Relaxed structures from a DFT study of these cases:
- Ag in place of one Pt atom 1.0 Å below the Si-terminated PtSi(011) surface; axes b < a < c
- Ag in place of one Pt atom 4.0 Å below the Si-terminated PtSi(011) surface; axes b < a < c

They can include metastable forms, forms that only their symmetry keeps from distorting, and reference structures, such as a clean host or a free molecule. Many lattices were held, and may come from another functional. Learned potentials proposed many of the starting structures, and made any amorphous part.

A slab (32 Pt and 32 Si atoms), relaxed in rev-vdW-DF2 with the first 20 atoms held:
64
Lattice="8.9815 0 0 -1.863 8.7861 0 0 0 24.9" pbc="T T F"
Si 0.197 2.176 5.5
Si 5.962 3.749 5.5
Si 3.756 6.569 5.5
Si 0.54 8.143 5.5
Pt 2.426 1.629 6.359
Pt 6.959 1.682 6.359
Pt 5.985 6.022 6.359
Pt 1.537 6.075 6.359
Pt -0.69 4.241 6.709
Pt 3.758 4.189 6.709
Pt -1.664 8.582 6.709
Pt 2.869 8.634 6.709
Si 4.755 2.121 7.567
Si 1.539 3.695 7.567
Si -0.667 6.514 7.567
Si 5.098 8.088 7.567
Si 1.659 0.991 8.597
Si 7.425 2.565 8.597
Si 5.218 5.384 8.597
Si 2.002 6.958 8.597
Pt 3.864 0.467 9.512
Pt 8.394 0.516 9.51
Pt 2.972 4.909 9.51
Pt 7.423 4.86 9.512
Pt 5.191 3.047 9.8
Pt 0.725 3.075 9.802
Pt -0.231 7.44 9.8
Pt 4.284 7.468 9.802
Si 6.166 0.957 10.63
Si 2.971 2.555 10.632
Si 0.744 5.35 10.63
Si 6.53 6.948 10.632
Si -0.142 1.427 11.731
Si 6.624 4.236 11.733
Si 3.417 5.821 11.731
Si 1.202 8.629 11.733
Pt -0.141 3.701 12.625
Pt 4.399 3.762 12.623
Pt 3.419 8.095 12.625
Pt -1.023 8.155 12.623
Pt 2.161 1.914 12.822
Pt 6.624 1.881 12.819
Pt 1.202 6.274 12.819
Pt 5.721 6.308 12.821
Si 4.409 1.454 13.728
Si 2.12 4.172 13.728
Si -1.014 5.847 13.728
Si 5.679 8.565 13.728
Si 1.208 0.333 14.922
Si 7.975 3.143 14.922
Si 4.767 4.726 14.922
Si 2.553 7.536 14.922
Pt 5.703 2.594 15.621
Pt 1.273 2.669 15.622
Pt 0.281 6.987 15.621
Pt 4.832 7.062 15.622
Pt 7.936 0.832 15.815
Pt 3.46 0.851 15.816
Pt 2.514 5.225 15.815
Pt 7.02 5.244 15.816
Si 5.701 0.321 16.786
Si 3.497 3.143 16.786
Si 0.279 4.714 16.786
Si 7.056 7.536 16.786

A slab (1 Ag, 31 Pt and 32 Si atoms), relaxed in rev-vdW-DF2 with the first 20 atoms held:
64
Lattice="8.9815 0 0 -1.863 8.7861 0 0 0 24.9" pbc="T T F"
Si 0.197 2.176 5.5
Si 5.962 3.749 5.5
Si 3.756 6.569 5.5
Si 0.54 8.143 5.5
Pt 2.426 1.629 6.359
Pt 6.959 1.682 6.359
Pt 5.985 6.022 6.359
Pt 1.537 6.075 6.359
Pt -0.69 4.241 6.709
Pt 3.758 4.189 6.709
Pt -1.664 8.582 6.709
Pt 2.869 8.634 6.709
Si 4.755 2.121 7.567
Si 1.539 3.695 7.567
Si -0.667 6.514 7.567
Si 5.098 8.088 7.567
Si 1.659 0.991 8.597
Si 7.425 2.565 8.597
Si 5.218 5.384 8.597
Si 2.002 6.958 8.597
Pt 3.858 0.475 9.503
Pt 8.393 0.522 9.52
Pt 2.983 4.912 9.53
Pt 7.418 4.875 9.499
Pt 5.215 3.032 9.825
Pt 0.72 3.075 9.774
Pt -0.219 7.429 9.784
Pt 4.291 7.485 9.798
Si 2.971 2.555 10.625
Si 0.746 5.344 10.634
Si 6.535 6.968 10.641
Si 6.177 0.955 10.731
Si -0.164 1.425 11.739
Si 6.59 4.249 11.718
Si 3.414 5.845 11.743
Si 1.2 8.651 11.727
Pt -0.174 3.727 12.527
Pt 4.408 3.747 12.608
Pt -1.013 8.149 12.562
Pt 3.394 8.151 12.608
Pt 2.132 1.928 12.809
Pt 1.197 6.286 12.825
Pt 5.692 6.354 12.803
Pt 6.691 1.84 13.024
Si 4.388 1.47 13.736
Si 2.095 4.177 13.685
Si -1.047 5.845 13.694
Si 5.8 8.577 13.955
Si 7.88 3.169 14.869
Si 4.684 4.705 14.889
Si 2.408 7.572 14.896
Si 0.993 0.381 14.964
Pt 1.159 2.71 15.545
Pt 4.676 7.099 15.509
Pt 0.17 7.026 15.576
Pt 5.659 2.602 15.675
Pt 3.348 0.896 15.785
Pt 2.442 5.229 15.772
Pt 6.914 5.282 15.772
Si 5.659 0.331 16.641
Si 6.786 7.706 16.585
Si 0.175 4.753 16.716
Si 3.399 3.167 16.799
Ag 8.01 1.412 16.968

A slab (1 Ag, 31 Pt and 32 Si atoms), relaxed in rev-vdW-DF2 with the first 20 atoms held:
64
Lattice="8.9815 0 0 -1.863 8.7861 0 0 0 24.9" pbc="T T F"
Si 0.197 2.176 5.5
Si 5.962 3.749 5.5
Si 3.756 6.569 5.5
Si 0.54 8.143 5.5
Pt 2.426 1.629 6.359
Pt 6.959 1.682 6.359
Pt 5.985 6.022 6.359
Pt 1.537 6.075 6.359
Pt -0.69 4.241 6.709
Pt 3.758 4.189 6.709
Pt -1.664 8.582 6.709
Pt 2.869 8.634 6.709
Si 4.755 2.121 7.567
Si 1.539 3.695 7.567
Si -0.667 6.514 7.567
Si 5.098 8.088 7.567
Si 1.659 0.991 8.597
Si 7.425 2.565 8.597
Si 5.218 5.384 8.597
Si 2.002 6.958 8.597
Pt 3.873 0.457 9.523
Pt 8.385 0.52 9.491
Pt 2.96 4.904 9.478
Pt 7.426 4.855 9.499
Pt 5.179 3.045 9.803
Pt 0.722 3.068 9.813
Pt -0.219 7.451 9.788
Pt 4.305 7.44 9.862
Si 6.157 0.945 10.632
Si 2.964 2.55 10.648
Si 0.737 5.345 10.626
Si 6.573 6.96 10.637
Si -0.168 1.442 11.725
Si 6.604 4.214 11.71
Si 3.351 5.832 11.698
Si 1.18 8.639 11.745
Pt -0.148 3.709 12.637
Pt 4.359 3.807 12.63
Pt -1.106 8.139 12.618
Pt 3.416 8.106 12.67
Pt 2.145 1.905 12.839
Pt 6.581 1.916 12.806
Pt 1.198 6.313 12.806
Ag 5.639 6.285 12.945
Si 2.094 4.185 13.744
Si 4.386 1.475 13.751
Si -0.955 5.868 13.766
Si 5.654 8.645 13.761
Si 1.181 0.339 14.927
Si 7.945 3.149 14.931
Si 2.534 7.544 14.948
Si 4.709 4.701 14.996
Pt 5.682 2.593 15.643
Pt 1.24 2.673 15.634
Pt 0.267 7.004 15.654
Pt 4.805 7.072 15.654
Pt 3.435 0.86 15.838
Pt 2.471 5.23 15.848
Pt 6.983 5.263 15.801
Pt 7.915 0.844 15.862
Si 5.673 0.333 16.814
Si 3.445 3.136 16.83
Si 0.231 4.718 16.809
Si 7.036 7.542 16.813
